Relaxed surfaces of Al4LiPrCo26Ni14B12 (R3m)

Miller indices refer to the conventional cell with roughly a = 7.4 Å, c = 36.4 Å. A slab's termination, or an adsorbate's site, needn't be the most stable one. Unless it was free, the lattice is the bulk crystal's, which may come from another functional.

A (0001) slab (4 Al, 12 B, 26 Co, 1 Li, 14 Ni and 1 Pr atoms, net moment 33.1 μB), relaxed in RPBE with the first 41 atoms held:
58
Lattice="7.5053 0 0 -3.7526 6.4998 0 0 0 27.0697" pbc="T T F"
Al 0 0 6.319
Co 2.53 0.049 6.705
Co 4.976 0.049 6.705
Co 1.308 2.166 6.705
Co 6.198 2.166 6.705
Co 2.53 4.284 6.705
Co 4.975 4.284 6.705
Ni 0 4.333 7.36
Al 3.753 2.167 7.8
B 0 2.395 8.255
B -1.679 5.302 8.255
B 1.679 5.302 8.255
Co 1.243 0.718 8.686
Co 6.262 0.718 8.686
Co 3.753 5.064 8.686
Ni -1.782 3.304 8.903
Ni 1.782 3.304 8.903
Ni 0 6.391 8.903
Ni 0 2.296 10.336
Ni -1.764 5.352 10.336
Ni 1.764 5.352 10.336
Co 2.488 1.436 10.609
Co 5.018 1.436 10.609
Co 3.753 3.627 10.609
B -1.705 3.349 11.018
B 1.705 3.349 11.018
B 0 6.302 11.018
Al 0 0 11.176
Co 0 4.333 11.726
Co -1.202 2.161 12.651
Co 1.202 2.161 12.651
Li 3.753 2.167 12.672
Co -2.482 4.379 12.651
Co 2.482 4.379 12.651
Co -1.281 6.46 12.651
Co 1.281 6.46 12.651
Co 0 0 13.609
Al 0 4.333 14.117
B 1.707 0.985 14.306
B 5.799 0.985 14.306
B 3.753 4.529 14.306
Co 3.753 0.702 14.733
Co 2.484 2.899 14.733
Co 5.021 2.899 14.733
Ni 0 2.056 14.965
Ni -1.972 5.472 14.965
Ni 1.972 5.472 14.965
Ni 1.728 0.998 16.395
Ni 5.777 0.998 16.395
Ni 3.753 4.504 16.395
Co -1.229 3.623 16.628
Co 1.229 3.623 16.628
Co 0 5.753 16.628
B 0 1.95 17.049
B -2.064 5.525 17.049
B 2.064 5.525 17.049
Ni 0 0 17.73
Pr 3.753 2.167 17.798

A (0001) slab with H added as an adsorbate (4 Al, 12 B, 26 Co, 1 H, 1 Li, 14 Ni and 1 Pr atoms, net moment 32.5 μB), relaxed in RPBE with the first 40 atoms held:
59
Lattice="7.5053 0 0 -3.7526 6.4998 0 0 0 27.0697" pbc="T T F"
Ni 0 0 6.848
Pr 3.753 2.167 6.788
B 0 1.949 7.522
B -2.065 5.525 7.522
B 2.065 5.525 7.522
Co -1.231 3.622 7.939
Co 1.231 3.622 7.939
Co 0 5.755 7.939
Ni 1.728 0.998 8.188
Ni 5.777 0.998 8.188
Ni 3.753 4.504 8.188
Ni 0 2.087 9.599
Ni -1.945 5.456 9.599
Ni 1.945 5.456 9.599
Co 3.753 0.662 9.878
Co 2.45 2.919 9.878
Co 5.056 2.919 9.878
B 1.707 0.985 10.264
B 5.799 0.985 10.264
B 3.753 4.529 10.264
Al 0 4.333 10.453
Co 0 0 10.961
Co -1.202 2.161 11.919
Co 1.202 2.161 11.919
Li 3.753 2.167 11.898
Co -2.482 4.379 11.919
Co 2.482 4.379 11.919
Co -1.281 6.46 11.919
Co 1.281 6.46 11.919
Co 0 4.333 12.843
Al 0 0 13.394
B -1.705 3.349 13.552
B 1.705 3.349 13.552
B 0 6.302 13.552
Co 2.488 1.436 13.96
Co 5.018 1.436 13.96
Co 3.753 3.627 13.96
Ni 0 2.296 14.234
Ni -1.764 5.352 14.234
Ni 1.764 5.352 14.234
Ni -1.77 3.312 15.67
Ni 1.77 3.312 15.67
Ni 0 6.378 15.66
Co 1.245 0.72 15.884
Co 6.26 0.72 15.884
Co 3.753 5.056 15.884
B 0 2.406 16.32
B -1.694 5.308 16.315
B 1.694 5.308 16.315
Al 3.753 2.149 16.752
Ni 0 4.336 17.254
Co 2.518 0.032 17.873
Co 4.988 0.032 17.873
Co 1.31 2.146 17.862
Co 6.196 2.146 17.862
Co 2.551 4.255 17.865
Co 4.954 4.255 17.865
Al 3.753 6.488 18.244
H 0 5.515 18.568

A (0001) slab with H added as an adsorbate (4 Al, 12 B, 26 Co, 1 H, 1 Li, 14 Ni and 1 Pr atoms, net moment 33.2 μB), relaxed in RPBE with the first 41 atoms held:
59
Lattice="7.5053 0 0 -3.7526 6.4998 0 0 0 27.0697" pbc="T T F"
Al 0 0 6.319
Co 2.53 0.049 6.705
Co 4.976 0.049 6.705
Co 1.308 2.166 6.705
Co 6.198 2.166 6.705
Co 2.53 4.284 6.705
Co 4.975 4.284 6.705
Ni 0 4.333 7.36
Al 3.753 2.167 7.8
B 0 2.395 8.255
B -1.679 5.302 8.255
B 1.679 5.302 8.255
Co 1.243 0.718 8.686
Co 6.262 0.718 8.686
Co 3.753 5.064 8.686
Ni -1.782 3.304 8.903
Ni 1.782 3.304 8.903
Ni 0 6.391 8.903
Ni 0 2.296 10.336
Ni -1.764 5.352 10.336
Ni 1.764 5.352 10.336
Co 2.488 1.436 10.609
Co 5.018 1.436 10.609
Co 3.753 3.627 10.609
B -1.705 3.349 11.018
B 1.705 3.349 11.018
B 0 6.302 11.018
Al 0 0 11.176
Co 0 4.333 11.726
Co -1.202 2.161 12.651
Co 1.202 2.161 12.651
Li 3.753 2.167 12.672
Co -2.482 4.379 12.651
Co 2.482 4.379 12.651
Co -1.281 6.46 12.651
Co 1.281 6.46 12.651
Co 0 0 13.609
Al 0 4.333 14.117
B 1.707 0.985 14.306
B 5.799 0.985 14.306
B 3.753 4.529 14.306
Co 3.753 0.699 14.745
Co 2.482 2.9 14.745
Co 5.023 2.9 14.745
Ni 0 2.056 14.966
Ni -1.972 5.472 14.966
Ni 1.972 5.472 14.966
Ni 1.735 1.002 16.393
Ni 5.77 1.002 16.393
Ni 3.753 4.496 16.393
Co -1.237 3.619 16.676
Co 1.237 3.619 16.676
Co 0 5.762 16.676
B 0 1.914 17.03
B -2.095 5.543 17.03
B 2.095 5.543 17.03
Ni 0 0 17.732
H 0 4.333 17.658
Pr 3.753 2.167 17.823

A (0001) slab with H added as an adsorbate (4 Al, 12 B, 26 Co, 1 H, 1 Li, 14 Ni and 1 Pr atoms, net moment 32.5 μB), relaxed in RPBE with the first 40 atoms held:
59
Lattice="7.5053 0 0 -3.7526 6.4998 0 0 0 27.0697" pbc="T T F"
Ni 0 0 6.848
Pr 3.753 2.167 6.788
B 0 1.949 7.522
B -2.065 5.525 7.522
B 2.065 5.525 7.522
Co -1.231 3.622 7.939
Co 1.231 3.622 7.939
Co 0 5.755 7.939
Ni 1.728 0.998 8.188
Ni 5.777 0.998 8.188
Ni 3.753 4.504 8.188
Ni 0 2.087 9.599
Ni -1.945 5.456 9.599
Ni 1.945 5.456 9.599
Co 3.753 0.662 9.878
Co 2.45 2.919 9.878
Co 5.056 2.919 9.878
B 1.707 0.985 10.264
B 5.799 0.985 10.264
B 3.753 4.529 10.264
Al 0 4.333 10.453
Co 0 0 10.961
Co -1.202 2.161 11.919
Co 1.202 2.161 11.919
Li 3.753 2.167 11.898
Co -2.482 4.379 11.919
Co 2.482 4.379 11.919
Co -1.281 6.46 11.919
Co 1.281 6.46 11.919
Co 0 4.333 12.843
Al 0 0 13.394
B -1.705 3.349 13.552
B 1.705 3.349 13.552
B 0 6.302 13.552
Co 2.488 1.436 13.96
Co 5.018 1.436 13.96
Co 3.753 3.627 13.96
Ni 0 2.296 14.234
Ni -1.764 5.352 14.234
Ni 1.764 5.352 14.234
Ni -1.781 3.31 15.665
Ni 1.781 3.31 15.665
Ni 0 6.386 15.661
Co 1.248 0.717 15.893
Co 6.257 0.717 15.893
Co 3.753 5.061 15.882
B 0 2.399 16.311
B -1.683 5.321 16.328
B 1.683 5.321 16.328
Al 3.753 2.165 16.734
Ni 0 4.329 17.182
Co 2.537 0.079 17.888
Co 4.968 0.079 17.888
Co 1.307 2.174 17.861
Co 6.198 2.174 17.861
Co 2.533 4.278 17.861
Co 4.972 4.278 17.861
Al 0 0.003 18.224
H 0 6.41 19.014
